Relaxed structures: Rb2VF2Cl4

Films of Rb2VF2Cl4 with (110) faces were cut to different thicknesses. Each has the bulk's composition, and bare surfaces. Indices refer to the conventional cell of the ordered crystal (C2/m). The in-plane lattice was held at the bulk's, and all atoms relaxed.

Rb2VF2Cl4 (C2/m), spin-polarized, relaxed in r2SCAN+D3(BJ)-ATM:
{"group": "C2/m", "cell": {"a": 9.012, "b": 9.949, "c": 6.68, "beta": 131.96}, "sites": [["Cl", "4h", 0, 0.2365, 0.5], ["Cl", "4i", 0.2267, 0.5, 0.0338], ["F", "4i", 0.1609, 0, 0.433], ["Rb", "4g", 0, 0.2209, 0], ["V", "2c", 0, 0, 0.5]]}

The (110) surface of Rb2VF2Cl4 (C2/m), 5.6 Å film, spin-polarized, relaxed in HSE06:
9
Lattice="6.8116 -0.005 0 -3.0679 6.1948 0 0 0 16.0131" pbc="T T F"
Cl 1.008 3.367 6.419
Cl 6.518 0.322 6.733
Rb 3.071 0.423 6.88
F 4.986 2.801 7.166
V -0.344 2.3 8.007
F 1.137 1.794 8.847
Rb 3.052 4.172 9.133
Cl -0.395 4.273 9.28
Cl 5.116 1.228 9.594

The (110) surface of Rb2VF2Cl4 (C2/m), 5.6 Å film, spin-polarized, relaxed in PBEsol:
9
Lattice="6.6689 0 0 -2.9992 6.0406 0 0 0 16.0131" pbc="T T F"
Cl 1.04 3.289 6.442
Cl 6.385 0.279 6.742
Rb 3.014 0.421 6.892
F 4.862 2.765 7.136
V -0.335 2.243 8.007
F 1.137 1.722 8.877
Rb 2.984 4.065 9.121
Cl -0.386 4.207 9.271
Cl 4.958 1.198 9.571

The (110) surface of Rb2VF2Cl4 (C2/m), 5.6 Å film, spin-polarized, relaxed in r2SCAN:
9
Lattice="6.7257 -0.0004 0 -3.0251 6.0728 0 0 0 16.0131" pbc="T T F"
Cl 1.034 3.306 6.417
Cl 6.43 0.272 6.738
Rb 3.036 0.447 6.862
F 4.905 2.774 7.152
V -0.338 2.255 8.007
F 1.145 1.736 8.861
Rb 3.013 4.063 9.151
Cl -0.38 4.238 9.275
Cl 5.015 1.204 9.596

The (110) surface of Rb2VF2Cl4 (C2/m), 11.2 Å film, spin-polarized, relaxed in HSE06:
18
Lattice="6.8116 -0.005 0 -3.0679 6.1948 0 0 0 21.6217" pbc="T T F"
Cl 1.011 3.382 6.34
Cl 6.461 0.355 6.625
Rb 3.02 0.454 6.81
F 4.973 2.874 7.055
V -0.373 2.327 7.877
F 1.063 1.785 8.77
Cl -0.396 4.284 9.209
Rb 3.018 4.231 9.256
Cl 5.025 1.281 9.461
Cl -2.652 5.616 12.161
Cl 2.77 2.613 12.413
Rb -0.644 2.667 12.365
F 1.311 5.112 12.851
V 2.747 4.57 13.744
F 4.212 4.019 14.567
Rb 2.422 0.248 14.812
Cl 5.792 0.343 14.997
Cl 1.362 3.515 15.281

The (110) surface of Rb2VF2Cl4 (C2/m), 11.2 Å film, spin-polarized, relaxed in PBEsol:
18
Lattice="6.6689 0 0 -2.9992 6.0406 0 0 0 21.6217" pbc="T T F"
Cl 1.052 3.306 6.446
Cl 6.342 0.309 6.712
Rb 2.975 0.447 6.901
F 4.857 2.832 7.113
V -0.352 2.265 7.962
F 1.077 1.711 8.879
Rb 2.961 4.112 9.289
Cl -0.38 4.212 9.284
Cl 4.888 1.237 9.519
Cl -2.559 5.493 12.103
Cl 2.709 2.518 12.337
Rb -0.632 2.617 12.332
F 1.252 5.018 12.743
V 2.681 4.465 13.66
F 4.141 3.898 14.509
Rb 2.353 0.242 14.721
Cl 5.655 0.38 14.91
Cl 1.277 3.424 15.176

The (110) surface of Rb2VF2Cl4 (C2/m), 11.2 Å film, spin-polarized, relaxed in r2SCAN:
18
Lattice="6.7257 -0.0004 0 -3.0251 6.0728 0 0 0 21.6217" pbc="T T F"
Cl 1.045 3.315 6.409
Cl 6.392 0.294 6.691
Rb 3 0.46 6.859
F 4.901 2.83 7.111
V -0.358 2.266 7.951
F 1.083 1.718 8.853
Rb 2.987 4.103 9.264
Cl -0.379 4.232 9.276
Cl 4.939 1.23 9.525
Cl -2.591 5.536 12.097
Cl 2.728 2.534 12.345
Rb -0.639 2.662 12.357
F 1.265 5.048 12.769
V 2.706 4.5 13.671
F 4.173 3.935 14.511
Rb 2.374 0.232 14.762
Cl 5.708 0.398 14.931
Cl 1.303 3.45 15.213

The (110) surface of Rb2VF2Cl4 (C2/m), 16.8 Å film, spin-polarized, relaxed in HSE06:
27
Lattice="6.8116 -0.005 0 -3.0679 6.1948 0 0 0 27.2303" pbc="T T F"
Cl 1.011 3.366 6.269
Cl 6.458 0.34 6.552
Rb 3.018 0.44 6.738
F 4.972 2.859 6.983
V -0.374 2.312 7.806
F 1.06 1.767 8.697
Cl -0.396 4.269 9.136
Rb 3.018 4.228 9.18
Cl 5.024 1.267 9.39
Cl -2.609 5.616 12.111
Cl 2.722 2.646 12.304
Rb -0.684 2.675 12.297
F 1.326 5.2 12.711
V 2.718 4.597 13.615
F 4.11 3.995 14.519
Rb 2.376 0.33 14.934
Cl 5.782 0.354 14.926
Cl 1.232 3.584 15.119
Cl 3.48 1.733 17.84
Cl -0.98 4.93 18.094
Rb 2.417 4.967 18.051
F 0.631 1.238 18.533
V 2.066 0.693 19.424
F 3.531 0.141 20.247
Rb 5.485 2.56 20.492
Cl 2.045 2.66 20.679
Cl -2.387 5.833 20.961

The (110) surface of Rb2VF2Cl4 (C2/m), 16.8 Å film, spin-polarized, relaxed in PBEsol:
27
Lattice="6.6689 0 0 -2.9992 6.0406 0 0 0 27.2303" pbc="T T F"
Cl 1.046 3.304 6.441
Cl 6.347 0.303 6.713
Rb 2.982 0.445 6.906
F 4.857 2.82 7.121
V -0.346 2.259 7.963
F 1.088 1.708 8.872
Rb 2.969 4.113 9.279
Cl -0.373 4.206 9.284
Cl 4.903 1.229 9.528
Cl -2.54 5.503 12.113
Cl 2.671 2.546 12.311
Rb -0.664 2.632 12.347
F 1.256 5.087 12.712
V 2.664 4.487 13.615
F 4.072 3.886 14.519
Rb 2.322 0.3 14.883
Cl 5.656 0.386 14.919
Cl 1.199 3.47 15.118
Cl 3.424 1.703 17.702
Cl -0.967 4.768 17.946
Rb 2.359 4.86 17.952
F 0.57 1.225 18.358
V 2.005 0.673 19.267
F 3.471 0.113 20.11
Rb 5.346 2.488 20.324
Cl 1.98 2.629 20.517
Cl -2.387 5.669 20.79

The (110) surface of Rb2VF2Cl4 (C2/m), 16.8 Å film, spin-polarized, relaxed in r2SCAN:
27
Lattice="6.7257 -0.0004 0 -3.0251 6.0728 0 0 0 27.2303" pbc="T T F"
Cl 1.048 3.311 6.401
Cl 6.395 0.29 6.682
Rb 3.004 0.456 6.854
F 4.905 2.824 7.104
V -0.353 2.261 7.943
F 1.088 1.711 8.843
Rb 2.994 4.105 9.246
Cl -0.374 4.226 9.268
Cl 4.945 1.225 9.518
Cl -2.572 5.538 12.095
Cl 2.695 2.553 12.303
Rb -0.669 2.668 12.356
F 1.269 5.104 12.718
V 2.686 4.51 13.615
F 4.104 3.917 14.513
Rb 2.341 0.28 14.875
Cl 5.703 0.395 14.927
Cl 1.219 3.482 15.135
Cl 3.453 1.723 17.712
Cl -0.979 4.795 17.962
Rb 2.379 4.916 17.984
F 0.584 1.237 18.387
V 2.025 0.687 19.287
F 3.493 0.124 20.126
Rb 5.394 2.492 20.376
Cl 2.003 2.657 20.549
Cl -2.401 5.71 20.83

The (110) surface of Rb2VF2Cl4 (C2/m), 22.4 Å film, spin-polarized, relaxed in HSE06:
36
Lattice="6.8116 -0.005 0 -3.0679 6.1948 0 0 0 32.8389" pbc="T T F"
Cl 0.992 3.413 6.209
Cl 6.44 0.387 6.487
Rb 3 0.484 6.681
F 4.953 2.904 6.925
V -0.392 2.357 7.745
F 1.042 1.81 8.635
Cl -0.414 4.311 9.078
Rb 3.002 4.27 9.115
Cl 5.006 1.307 9.328
Cl -2.622 5.636 12.047
Rb -0.701 2.693 12.235
Cl 2.704 2.667 12.227
F 1.312 5.22 12.65
V 2.706 4.612 13.548
F 4.097 3.999 14.445
Rb 2.372 0.352 14.857
Cl 5.776 0.361 14.867
Cl 1.223 3.591 15.049
Cl 3.531 1.711 17.789
Cl -1.022 4.942 17.972
Rb 2.382 4.95 17.982
F 0.656 1.303 18.394
V 2.047 0.691 19.291
F 3.441 0.082 20.189
Cl 2.049 2.635 20.612
Rb 5.454 2.609 20.603
Cl -2.504 5.866 20.792
Cl -0.253 3.995 23.511
Rb 1.752 1.032 23.724
Cl 5.167 0.992 23.761
F 3.711 3.493 24.204
V 5.145 2.946 25.094
F -0.2 2.399 25.914
Rb 1.753 4.819 26.158
Cl -1.687 4.916 26.351
Cl 3.761 1.89 26.63

The (110) surface of Rb2VF2Cl4 (C2/m), 22.4 Å film, spin-polarized, relaxed in PBEsol:
36
Lattice="6.6689 0 0 -2.9992 6.0406 0 0 0 32.8389" pbc="T T F"
Cl 1.002 3.383 6.431
Cl 6.303 0.383 6.702
Rb 2.938 0.522 6.9
F 4.813 2.899 7.118
V -0.388 2.337 7.956
F 1.05 1.783 8.86
Rb 2.932 4.186 9.27
Cl -0.41 4.28 9.281
Cl 4.867 1.303 9.522
Cl -2.572 5.559 12.105
Cl 2.646 2.598 12.294
Rb -0.689 2.685 12.347
F 1.227 5.133 12.726
V 2.647 4.529 13.612
F 4.065 3.922 14.499
Rb 2.314 0.336 14.875
Cl 5.648 0.418 14.93
Cl 1.197 3.496 15.119
Cl 3.461 1.68 17.72
Cl -0.99 4.758 17.909
Rb 2.344 4.84 17.964
F 0.593 1.253 18.34
V 2.01 0.646 19.227
F 3.43 0.043 20.113
Rb 5.347 2.491 20.492
Cl 2.012 2.578 20.545
Cl -2.439 5.657 20.733
Cl -0.209 3.873 23.317
Cl 5.068 0.896 23.558
Rb 1.726 0.99 23.569
F 3.607 3.393 23.979
V 5.045 2.839 24.883
F -0.155 2.276 25.721
Rb 1.719 4.654 25.939
Cl -1.645 4.793 26.137
Cl 3.656 1.792 26.408

The (110) surface of Rb2VF2Cl4 (C2/m), 22.4 Å film, spin-polarized, relaxed in r2SCAN:
36
Lattice="6.7257 -0.0004 0 -3.0251 6.0728 0 0 0 32.8389" pbc="T T F"
Cl 1.008 3.386 6.388
Cl 6.36 0.364 6.669
Rb 2.969 0.528 6.85
F 4.867 2.895 7.1
V -0.387 2.332 7.933
F 1.057 1.782 8.829
Rb 2.962 4.171 9.234
Cl -0.406 4.294 9.263
Cl 4.916 1.29 9.509
Cl -2.596 5.582 12.083
Cl 2.674 2.594 12.281
Rb -0.689 2.708 12.348
F 1.249 5.139 12.722
V 2.674 4.542 13.605
F 4.098 3.941 14.487
Rb 2.337 0.307 14.853
Cl 5.699 0.416 14.928
Cl 1.218 3.5 15.127
Cl 3.479 1.703 17.712
Cl -1.002 4.787 17.911
Rb 2.36 4.896 17.986
F 0.599 1.262 18.351
V 2.023 0.661 19.234
F 3.448 0.064 20.117
Rb 5.386 2.495 20.49
Cl 2.023 2.609 20.558
Cl -2.458 5.694 20.756
Cl -0.219 3.913 23.329
Cl 5.103 0.909 23.576
Rb 1.735 1.032 23.605
F 3.64 3.421 24.009
V 5.084 2.871 24.905
F -0.17 2.308 25.738
Rb 1.728 4.675 25.989
Cl -1.663 4.839 26.17
Cl 3.689 1.817 26.451

The (110) surface of Rb2VF2Cl4 (C2/m), 22.4 Å film, spin-polarized, relaxed in r2SCAN+D3(BJ)-ATM:
36
Lattice="6.6781 -0.0043 0 -3.0073 6.0013 0 0 0 32.8389" pbc="T T F"
Cl 1.034 3.298 6.499
Cl 6.328 0.285 6.773
Rb 2.961 0.474 6.932
F 4.843 2.821 7.198
V -0.371 2.254 8.042
F 1.066 1.698 8.943
Rb 2.953 4.067 9.322
Cl -0.388 4.216 9.365
Cl 4.874 1.216 9.607
Cl -2.55 5.499 12.126
Cl 2.666 2.515 12.329
Rb -0.674 2.659 12.403
F 1.246 5.067 12.744
V 2.662 4.468 13.642
F 4.077 3.866 14.539
Rb 2.326 0.284 14.873
Cl 5.664 0.417 14.956
Cl 1.193 3.439 15.156
Cl 3.468 1.699 17.683
Cl -1.004 4.721 17.883
Rb 2.334 4.853 17.966
F 0.584 1.271 18.3
V 1.999 0.669 19.196
F 3.415 0.07 20.095
Rb 5.334 2.479 20.436
Cl 1.994 2.622 20.51
Cl -2.475 5.644 20.713
Cl -0.213 3.921 23.232
Cl 5.049 0.922 23.474
Rb 1.708 1.071 23.517
F 3.595 3.44 23.896
V 5.032 2.883 24.797
F -0.182 2.317 25.641
Rb 1.7 4.663 25.907
Cl -1.667 4.852 26.066
Cl 3.627 1.839 26.34
